Relaxed structures: β-In0.25Ga1.75O3/β-Ga2O3 on β-AlIn0.25Ga0.75O3(001)

Each layer is strained to the substrate's lattice, and an alloy is one ordered cell. In a superlattice, the layers' middles were held while the interfaces relaxed.

Bulk beta-In0.25Ga1.75O3, strained in its (001) plane (In0.25Ga1.75O3), relaxed in r2SCAN:
{"group": "Pm", "cell": {"a": 5.943, "b": 3.021, "c": 12.213, "beta": 103.11}, "sites": [["Ga", "1a", 0.209, 0, 0.9114], ["Ga", "1a", 0.6751, 0, 0.3373], ["Ga", "1a", 0.8051, 0, 0.0978], ["Ga", "1b", 0.1861, 0.5, 0.392], ["Ga", "1b", 0.3185, 0.5, 0.1576], ["Ga", "1b", 0.699, 0.5, 0.8498], ["Ga", "1b", 0.7937, 0.5, 0.5868], ["In", "1a", 0.3193, 0, 0.6563], ["O", "1a", 0.1142, 0, 0.1701], ["O", "1a", 0.2358, 0, 0.479], ["O", "1a", 0.4537, 0, 0.8388], ["O", "1a", 0.5597, 0, 0.1708], ["O", "1a", 0.7354, 0, 0.4997], ["O", "1a", 0.899, 0, 0.8438], ["O", "1b", 0.0866, 0.5, 0.6703], ["O", "1b", 0.2567, 0.5, 0.9981], ["O", "1b", 0.436, 0.5, 0.3236], ["O", "1b", 0.5851, 0.5, 0.6783], ["O", "1b", 0.7559, 0.5, 0.0115], ["O", "1b", 0.8762, 0.5, 0.3269]]}

A superlattice of the two layers (38 Ga, 2 In and 60 O atoms), relaxed in r2SCAN:
100
Lattice="12.213 0 0 0 3.021 0 5.3839 0 28.6118" pbc="T T T"
O 1.891 0 0.614
O 7.948 1.51 0.62
Ga 4.686 1.51 1.114
Ga 10.827 0 1.161
O 5.692 0 1.406
O 11.824 1.51 1.455
Ga 7.594 0 1.787
Ga 1.512 1.51 1.778
O 9.491 0 2.465
O 3.394 1.51 2.464
O 1.339 0 3.184
O 7.437 1.51 3.18
Ga 3.223 0 3.873
Ga 9.328 1.51 3.874
O 5.128 0 4.201
O 11.23 1.51 4.209
Ga 12.229 0 4.503
Ga 6.123 1.51 4.503
O 8.963 0 5.037
O 2.857 1.51 5.037
O 12.696 0 6.276
O 6.59 1.51 6.276
Ga 9.43 0 6.81
Ga 3.324 1.51 6.81
O 4.322 0 7.101
O 10.429 1.51 7.101
Ga 6.225 0 7.438
Ga 12.332 1.51 7.438
O 8.112 0 8.129
O 2.005 1.51 8.129
O 12.165 0 8.84
O 6.058 1.51 8.84
Ga 1.838 0 9.531
Ga 7.944 1.51 9.531
O 3.741 0 9.868
O 9.848 1.51 9.868
Ga 10.845 0 10.167
Ga 4.744 1.51 10.174
O 7.582 0 10.7
O 13.696 1.51 10.7
O 11.304 0 11.941
O 5.224 1.51 11.949
Ga 8.04 0 12.483
Ga 14.169 1.51 12.473
O 2.958 0 12.778
O 9.036 1.51 12.768
Ga 4.871 0 13.128
Ga 10.935 1.51 13.108
O 6.75 0 13.836
O 12.84 1.51 13.783
O 10.775 0 14.503
O 4.705 1.51 14.527
Ga 12.66 0 15.176
Ga 6.604 1.51 15.262
O 14.556 0 15.546
O 8.518 1.51 15.596
Ga 3.356 1.51 15.809
Ga 9.515 0 15.898
O 12.24 1.51 16.327
O 6.281 0 16.434
O 3.952 1.51 17.529
O 9.985 0 17.688
Ga 12.624 1.51 18.114
Ga 6.711 0 18.231
O 13.613 0 18.4
O 7.712 1.51 18.521
In 15.666 0 18.883
Ga 9.576 1.51 18.879
O 11.445 1.51 19.559
O 5.5 0 19.661
O 9.412 0 20.275
O 15.576 1.51 20.422
Ga 11.29 0 20.943
Ga 5.304 1.51 21.081
O 13.192 0 21.292
O 7.202 1.51 21.41
Ga 14.177 1.51 21.629
Ga 8.19 0 21.695
O 10.892 1.51 22.107
O 4.961 0 22.239
O 14.802 1.51 23.324
O 8.655 0 23.484
Ga 11.269 1.51 23.901
Ga 5.369 0 24.033
O 12.26 0 24.184
O 6.368 1.51 24.322
In 14.3 0 24.672
Ga 8.241 1.51 24.671
O 16.351 0 25.434
O 10.105 1.51 25.36
O 8.084 0 26.081
O 14.214 1.51 26.222
Ga 9.969 0 26.758
Ga 16.146 1.51 26.838
O 11.878 0 27.091
O 5.824 1.51 27.171
Ga 6.815 0 27.447
Ga 12.845 1.51 27.476
O 9.621 1.51 27.94
O 15.777 0 27.995
